Relaxed surfaces of TiSnO4 (Cmmm)

Miller indices refer to the conventional cell with roughly a = 6.7 Å, b = 6.7 Å, c = 3.1 Å. A slab's termination, or an adsorbate's site, needn't be the most stable one. Unless it was free, the lattice is the bulk crystal's, which may come from another functional.

A (100) slab (12 O, 3 Sn and 3 Ti atoms), relaxed in r2SCAN+rVV10 with the first 11 atoms held:
18
Lattice="3.0684 0 0 0 6.6233 0 0 0 23.9857" pbc="T T F"
O 0 0 6.089
Sn 1.534 0 7.305
O 1.534 2.131 7.347
O 1.534 4.492 7.347
Ti 0 3.312 7.554
O 0 0 8.792
O 0 3.312 9.4
Ti 0 0 10.743
O 1.534 1.241 10.743
Sn 1.534 3.312 10.743
O 1.534 5.383 10.743
O 0 3.312 12.081
O 0 0 12.694
Ti 0 3.312 13.927
O 1.534 2.131 14.136
O 1.534 4.492 14.136
Sn 1.534 0 14.181
O 0 0 15.396

A (100) slab with H added as an adsorbate (1 H, 24 O, 6 Sn and 6 Ti atoms, net moment 0.8 μB), relaxed in r2SCAN+rVV10 with the first 22 atoms held:
37
Lattice="6.1369 0 0 0 6.6233 0 0 0 23.9857" pbc="T T F"
O 0 0 6.089
O 3.068 0 6.089
Sn 1.534 0 7.305
Sn 4.603 0 7.305
O 1.534 2.131 7.347
O 4.603 2.131 7.347
O 1.534 4.492 7.347
O 4.603 4.492 7.347
Ti 0 3.312 7.554
Ti 3.068 3.312 7.554
O 0 0 8.792
O 3.068 0 8.792
O 0 3.312 9.4
O 3.068 3.312 9.4
Ti 0 0 10.743
Ti 3.068 0 10.743
O 1.534 1.241 10.743
O 4.603 1.241 10.743
Sn 1.534 3.312 10.743
Sn 4.603 3.312 10.743
O 1.534 5.383 10.743
O 4.603 5.383 10.743
O 0 3.318 12.076
O 3.068 3.321 12.1
O 3.069 6.603 12.709
O 0.001 6.615 12.813
Ti 0 3.291 13.929
Ti 3.07 3.301 13.971
Sn 1.572 6.613 14.147
Sn 4.566 6.613 14.148
O 1.492 2.081 14.208
O 4.647 2.08 14.21
O 1.475 4.515 14.262
O 4.664 4.516 14.263
O 3.067 6.606 15.429
O 0.001 0.072 15.544
H 0.002 5.99 16.2

A (100) slab (24 O, 6 Sn and 6 Ti atoms), relaxed in r2SCAN+rVV10 with the first 22 atoms held:
36
Lattice="6.1369 0 0 0 6.6233 0 0 0 23.9857" pbc="T T F"
O 0 0 6.089
O 3.068 0 6.089
Sn 1.534 0 7.305
Sn 4.603 0 7.305
O 1.534 2.131 7.347
O 4.603 2.131 7.347
O 1.534 4.492 7.347
O 4.603 4.492 7.347
Ti 0 3.312 7.554
Ti 3.068 3.312 7.554
O 0 0 8.792
O 3.068 0 8.792
O 0 3.312 9.4
O 3.068 3.312 9.4
Ti 0 0 10.743
Ti 3.068 0 10.743
O 1.534 1.241 10.743
O 4.603 1.241 10.743
Sn 1.534 3.312 10.743
Sn 4.603 3.312 10.743
O 1.534 5.383 10.743
O 4.603 5.383 10.743
O 0 3.317 12.081
O 3.068 3.318 12.081
O 0 0.008 12.693
O 3.068 0.007 12.692
Ti 0 3.324 13.926
Ti 3.068 3.328 13.926
O 1.536 2.146 14.133
O 4.601 2.146 14.133
O 1.532 4.507 14.134
O 4.604 4.507 14.134
Sn 1.534 0.014 14.179
Sn 4.603 0.014 14.179
O 0 0.023 15.396
O 3.068 0.017 15.395

A (100) slab (24 O, 6 Sn and 6 Ti atoms), relaxed in HSE06+D4 with the first 22 atoms held:
36
Lattice="6.1369 0 0 0 6.6233 0 0 0 23.9857" pbc="T T F"
O 0 0 6.089
O 3.068 0 6.089
Sn 1.534 0 7.305
Sn 4.603 0 7.305
O 1.534 2.131 7.347
O 4.603 2.131 7.347
O 1.534 4.492 7.347
O 4.603 4.492 7.347
Ti 0 3.312 7.554
Ti 3.068 3.312 7.554
O 0 0 8.792
O 3.068 0 8.792
O 0 3.312 9.4
O 3.068 3.312 9.4
Ti 0 0 10.743
Ti 3.068 0 10.743
O 1.534 1.241 10.743
O 4.603 1.241 10.743
Sn 1.534 3.312 10.743
Sn 4.603 3.312 10.743
O 1.534 5.383 10.743
O 4.603 5.383 10.743
O 0 3.312 12.072
O 3.068 3.312 12.072
O 0 0 12.674
O 3.068 0 12.674
Ti 0 3.312 13.905
Ti 3.068 3.312 13.905
O 1.534 2.14 14.109
O 4.603 2.14 14.109
O 1.534 4.483 14.109
O 4.603 4.483 14.109
Sn 1.534 0 14.15
Sn 4.603 0 14.15
O 0 0 15.351
O 3.068 0 15.351

A (100) slab with H added as an adsorbate (1 H, 24 O, 6 Sn and 6 Ti atoms, net moment 1 μB), relaxed in HSE06+D4 with the first 22 atoms held:
37
Lattice="6.1369 0 0 0 6.6233 0 0 0 23.9857" pbc="T T F"
O 0 0 6.089
O 3.068 0 6.089
Sn 1.534 0 7.305
Sn 4.603 0 7.305
O 1.534 2.131 7.347
O 4.603 2.131 7.347
O 1.534 4.492 7.347
O 4.603 4.492 7.347
Ti 0 3.312 7.554
Ti 3.068 3.312 7.554
O 0 0 8.792
O 3.068 0 8.792
O 0 3.312 9.4
O 3.068 3.312 9.4
Ti 0 0 10.743
Ti 3.068 0 10.743
O 1.534 1.241 10.743
O 4.603 1.241 10.743
Sn 1.534 3.312 10.743
Sn 4.603 3.312 10.743
O 1.534 5.383 10.743
O 4.603 5.383 10.743
O 0 3.318 12.043
O 3.068 3.319 12.057
O 3.069 6.607 12.671
O 0 6.612 12.758
Ti 0.001 3.293 13.898
Ti 3.07 3.303 13.959
Sn 1.564 6.616 14.108
Sn 4.574 6.616 14.108
O 1.446 2.076 14.165
O 4.693 2.075 14.166
O 1.431 4.524 14.218
O 4.707 4.524 14.22
O 3.069 6.606 15.366
O 0.001 0.06 15.499
H 0.001 5.962 16.133
